Relaxed structures: P63mc CdS(0001)B on R-3m Bi2Se3(0001)

4 cells of CdS(0001)B on 4 of Bi2Se3(0001), with [11-20] along [1-210]; the film is strained by +0.0% and +0.0% in the plane and +0.0% along its normal. The learned potential PET-MAD placed the film on the substrate, for up to three pairs of terminations. DFT then relaxed up to 6 Å on each side of the interface, with the rest of the substrate held and the rest of the film rigid, and the same atoms of each slab alone.

The interface (24 Bi, 28 Cd, 28 S and 36 Se atoms), relaxed in r2SCAN+rVV10:
116
Lattice="8.2951 0 0 -4.1476 7.1838 0 0 0 64" pbc="T T F"
Se 0.008 0.007 7.089
Se 4.156 0.007 7.089
Se -2.066 3.599 7.089
Se 2.082 3.599 7.089
Bi 2.08 1.204 8.628
Bi 6.228 1.204 8.628
Bi 0.006 4.795 8.628
Bi 4.154 4.795 8.628
Se 0.005 2.398 10.565
Se 4.153 2.398 10.565
Se -2.069 5.99 10.565
Se 2.079 5.99 10.565
Bi 0 0 12.484
Bi 4.148 0 12.484
Bi -2.074 3.592 12.484
Bi 2.074 3.592 12.484
Se 2.074 1.197 14.042
Se 6.221 1.197 14.042
Se 0 4.789 14.042
Se 4.148 4.789 14.042
Se 0 2.395 16.789
Se 4.148 2.395 16.789
Se -2.074 5.986 16.789
Se 2.074 5.986 16.789
Bi 0 0 18.348
Bi 4.148 0 18.348
Bi -2.074 3.592 18.348
Bi 2.074 3.592 18.348
Se 2.074 1.197 20.283
Se 6.221 1.197 20.283
Se 0 4.789 20.283
Se 4.148 4.789 20.283
Bi 0 2.395 22.219
Bi 4.148 2.395 22.219
Bi -2.074 5.986 22.219
Bi 2.074 5.986 22.219
Se 0 0 23.777
Se 4.148 0 23.777
Se -2.074 3.592 23.777
Se 2.074 3.592 23.777
Se 2.074 1.197 26.524
Se 6.221 1.197 26.524
Se 0 4.789 26.524
Se 4.148 4.789 26.524
Bi 0 2.395 28.083
Bi 4.148 2.395 28.083
Bi -2.074 5.986 28.083
Bi 2.074 5.986 28.083
Se 8.288 0.002 29.995
Se -2.057 3.608 30.023
Se 2.039 3.609 30.025
Se -0.008 7.158 30.023
Bi -0.006 4.785 31.907
Bi 2.07 1.202 31.961
Bi 6.206 1.203 31.96
Bi 4.138 4.782 31.958
Se -0.012 2.375 33.506
Se 4.135 2.399 33.519
Se -2.107 6.001 33.502
Se 2.082 6.001 33.503
Cd 4.137 7.167 35.404
S -0.014 4.773 36.414
S 1.972 1.13 36.592
S 6.299 1.129 36.589
S 4.134 4.873 36.592
Cd 4.139 2.375 37.26
Cd -0.009 2.543 37.522
Cd -1.944 5.886 37.522
Cd 1.92 5.884 37.521
S 4.129 2.377 39.851
S -0.018 2.383 40.028
S -2.087 5.965 40.028
S 2.05 5.965 40.028
Cd 2.054 1.18 40.809
Cd 6.202 1.18 40.809
Cd -0.02 4.772 40.809
Cd 4.128 4.772 40.809
S 2.054 1.18 43.351
S 6.202 1.18 43.351
S -0.02 4.772 43.351
S 4.128 4.772 43.351
Cd -0.02 2.377 44.191
Cd 4.128 2.377 44.191
Cd -2.094 5.969 44.191
Cd 2.054 5.969 44.191
S -0.02 2.377 46.733
S 4.128 2.377 46.733
S -2.094 5.969 46.733
S 2.054 5.969 46.733
Cd 2.054 1.18 47.573
Cd 6.202 1.18 47.573
Cd -0.02 4.772 47.573
Cd 4.128 4.772 47.573
S 2.054 1.18 50.115
S 6.202 1.18 50.115
S -0.02 4.772 50.115
S 4.128 4.772 50.115
Cd -0.02 2.377 50.955
Cd 4.128 2.377 50.955
Cd -2.094 5.969 50.955
Cd 2.054 5.969 50.955
S 4.125 2.385 53.44
S -0.019 2.364 53.506
S -2.118 5.99 53.506
S 2.075 5.989 53.505
Cd -0.021 4.784 54.265
Cd 2.106 1.217 54.383
Cd 6.151 1.219 54.373
Cd 4.127 4.718 54.383
S -0.023 4.788 56.843
S 2.232 1.296 56.903
S 6.005 1.305 56.892
Cd -0.028 2.235 56.946
S 4.121 4.567 56.903
Cd 2.191 6.07 56.949
Cd -2.239 6.056 56.956

The strained slab of P63mc CdS(0001)B alone (28 Cd and 28 S atoms), relaxed in r2SCAN+rVV10:
56
Lattice="8.2951 0 0 -4.1476 7.1838 0 0 0 34.56" pbc="T T F"
Cd 4.135 7.15 6.573
S -0.016 4.761 7.396
S 1.978 1.121 7.561
S 6.289 1.119 7.556
S 4.133 4.852 7.565
Cd 4.138 2.36 8.227
Cd -0.012 2.555 8.51
Cd -1.922 5.862 8.513
Cd 1.896 5.858 8.511
S 4.135 2.367 10.818
S -0.012 2.372 11.013
S -2.082 5.957 11.016
S 2.058 5.957 11.014
Cd 2.061 1.171 11.79
Cd 6.208 1.171 11.79
Cd -0.013 4.763 11.79
Cd 4.135 4.763 11.79
S 2.061 1.171 14.331
S 6.208 1.171 14.331
S -0.013 4.763 14.331
S 4.135 4.763 14.331
Cd -0.013 2.368 15.171
Cd 4.135 2.368 15.171
Cd -2.087 5.96 15.171
Cd 2.061 5.96 15.171
S -0.013 2.368 17.713
S 4.135 2.368 17.713
S -2.087 5.96 17.713
S 2.061 5.96 17.713
Cd 2.061 1.171 18.553
Cd 6.208 1.171 18.553
Cd -0.013 4.763 18.553
Cd 4.135 4.763 18.553
S 2.061 1.171 21.095
S 6.208 1.171 21.095
S -0.013 4.763 21.095
S 4.135 4.763 21.095
Cd -0.013 2.368 21.935
Cd 4.135 2.368 21.935
Cd -2.087 5.96 21.935
Cd 2.061 5.96 21.935
S 4.132 2.376 24.421
S -0.012 2.354 24.486
S -2.111 5.98 24.487
S 2.082 5.98 24.485
Cd -0.014 4.774 25.245
Cd 2.112 1.208 25.364
Cd 6.158 1.21 25.354
Cd 4.134 4.709 25.364
S -0.016 4.779 27.824
S 2.239 1.286 27.883
S 6.012 1.296 27.872
Cd -0.021 2.226 27.926
S 4.128 4.558 27.883
Cd -2.232 6.047 27.936
Cd 2.198 6.061 27.929

The interface (24 Bi, 28 Cd, 28 S and 36 Se atoms), relaxed in r2SCAN+rVV10:
116
Lattice="8.2951 0 0 -4.1476 7.1838 0 0 0 67.2" pbc="T T F"
Se 0.008 0.007 7.665
Se 4.156 0.007 7.665
Se -2.066 3.599 7.665
Se 2.082 3.599 7.665
Bi 2.08 1.204 9.203
Bi 6.228 1.204 9.203
Bi 0.006 4.795 9.203
Bi 4.154 4.795 9.203
Se 0.005 2.398 11.14
Se 4.153 2.398 11.14
Se -2.069 5.99 11.14
Se 2.079 5.99 11.14
Bi 0 0 13.059
Bi 4.148 0 13.059
Bi -2.074 3.592 13.059
Bi 2.074 3.592 13.059
Se 2.074 1.197 14.618
Se 6.221 1.197 14.618
Se 0 4.789 14.618
Se 4.148 4.789 14.618
Se 0 2.395 17.364
Se 4.148 2.395 17.364
Se -2.074 5.986 17.364
Se 2.074 5.986 17.364
Bi 0 0 18.923
Bi 4.148 0 18.923
Bi -2.074 3.592 18.923
Bi 2.074 3.592 18.923
Se 2.074 1.197 20.858
Se 6.221 1.197 20.858
Se 0 4.789 20.858
Se 4.148 4.789 20.858
Bi 0 2.395 22.794
Bi 4.148 2.395 22.794
Bi -2.074 5.986 22.794
Bi 2.074 5.986 22.794
Se 0 0 24.353
Se 4.148 0 24.353
Se -2.074 3.592 24.353
Se 2.074 3.592 24.353
Se 2.074 1.197 27.099
Se 6.221 1.197 27.099
Se 0 4.789 27.099
Se 4.148 4.789 27.099
Bi 0 2.395 28.658
Bi 4.148 2.395 28.658
Bi -2.074 5.986 28.658
Bi 2.074 5.986 28.658
Se 4.162 0.013 30.594
Se 8.267 0.012 30.597
Se 2.069 3.591 30.57
Se 6.214 3.568 30.594
Bi 2.067 1.197 32.506
Bi 6.216 1.194 32.546
Bi -0.006 4.786 32.5
Bi 4.138 4.785 32.506
Se -2.084 5.986 34.04
Se 0.024 2.416 34.068
Se 4.103 2.413 34.073
Se 2.062 5.948 34.069
S 4.206 0.034 36.695
S 8.211 0.038 36.704
S 6.207 3.504 36.696
Cd 2.063 0.749 37.631
Cd -0.392 5.001 37.628
Cd 4.518 5.005 37.63
Cd 6.206 1.192 37.704
S 2.068 1.198 40.131
S 0.004 4.771 40.127
S 4.13 4.772 40.129
S 6.214 1.187 40.239
Cd 2.065 3.582 40.995
Cd 6.213 3.588 40.988
Cd -0.013 7.169 40.989
Cd 4.144 7.171 40.988
S 2.072 3.577 43.525
S 6.22 3.577 43.525
S -0.001 7.169 43.525
S 4.146 7.169 43.525
Cd 2.072 1.182 44.365
Cd 6.22 1.182 44.365
Cd -0.002 4.774 44.365
Cd 4.146 4.774 44.365
S 2.072 1.182 46.907
S 6.22 1.182 46.907
S -0.002 4.774 46.907
S 4.146 4.774 46.907
Cd 2.072 3.577 47.747
Cd 6.22 3.577 47.747
Cd -0.001 7.169 47.747
Cd 4.146 7.169 47.747
S 2.072 3.577 50.288
S 6.22 3.577 50.288
S -0.001 7.169 50.288
S 4.146 7.169 50.288
Cd 2.072 1.182 51.128
Cd 6.22 1.182 51.128
Cd -0.002 4.774 51.128
Cd 4.146 4.774 51.128
S 2.072 1.182 53.67
S 6.22 1.182 53.67
S -0.002 4.774 53.67
S 4.146 4.774 53.67
Cd 2.072 3.605 54.397
Cd 0.027 7.153 54.408
Cd 4.12 7.155 54.405
Cd 6.22 3.576 54.807
S 2.076 3.601 56.911
S 0.008 7.174 56.922
S 4.155 7.168 56.916
Cd 2.079 1.201 57.05
S 6.224 3.585 57.486
Cd 6.235 0.943 58.073
Cd 0.215 4.904 58.086
Cd 3.944 4.9 58.082
S 2.085 5.974 59.567

The strained slab of P63mc CdS(0001)B alone (28 Cd and 28 S atoms), relaxed in r2SCAN+rVV10:
56
Lattice="8.2951 0 0 -4.1476 7.1838 0 0 0 36" pbc="T T F"
S 4.203 0.012 6.538
S 8.232 0.013 6.539
S 6.22 3.504 6.538
Cd 2.071 0.703 7.525
Cd 6.219 1.176 7.537
Cd -0.41 5.004 7.528
Cd 4.556 5.004 7.527
S 2.072 1.186 10.013
S 0.005 4.766 10.016
S 4.139 4.766 10.015
S 6.219 1.178 10.087
Cd 2.07 3.573 10.875
Cd 6.217 3.569 10.872
Cd 0 7.169 10.872
Cd 4.14 7.169 10.872
S 2.077 3.57 13.404
S 6.225 3.57 13.404
S 0.004 7.162 13.404
S 4.151 7.162 13.404
Cd 2.077 1.176 14.244
Cd 6.225 1.176 14.244
Cd 0.004 4.768 14.244
Cd 4.151 4.768 14.244
S 2.077 1.176 16.786
S 6.225 1.176 16.786
S 0.004 4.768 16.786
S 4.151 4.768 16.786
Cd 2.077 3.57 17.626
Cd 6.225 3.57 17.626
Cd 0.004 7.162 17.626
Cd 4.151 7.162 17.626
S 2.077 3.57 20.168
S 6.225 3.57 20.168
S 0.004 7.162 20.168
S 4.151 7.162 20.168
Cd 2.077 1.176 21.008
Cd 6.225 1.176 21.008
Cd 0.004 4.768 21.008
Cd 4.151 4.768 21.008
S 2.077 1.176 23.549
S 6.225 1.176 23.549
S 0.004 4.768 23.549
S 4.151 4.768 23.549
Cd 2.077 3.598 24.276
Cd 0.032 7.146 24.288
Cd 4.125 7.148 24.284
Cd 6.225 3.57 24.687
S 2.081 3.594 26.79
S -4.135 7.162 26.795
S 0.013 7.167 26.801
Cd 2.084 1.194 26.929
S -2.066 3.578 27.365
Cd 6.24 0.936 27.952
Cd 0.22 4.897 27.965
Cd 3.949 4.894 27.961
S 2.09 5.968 29.446
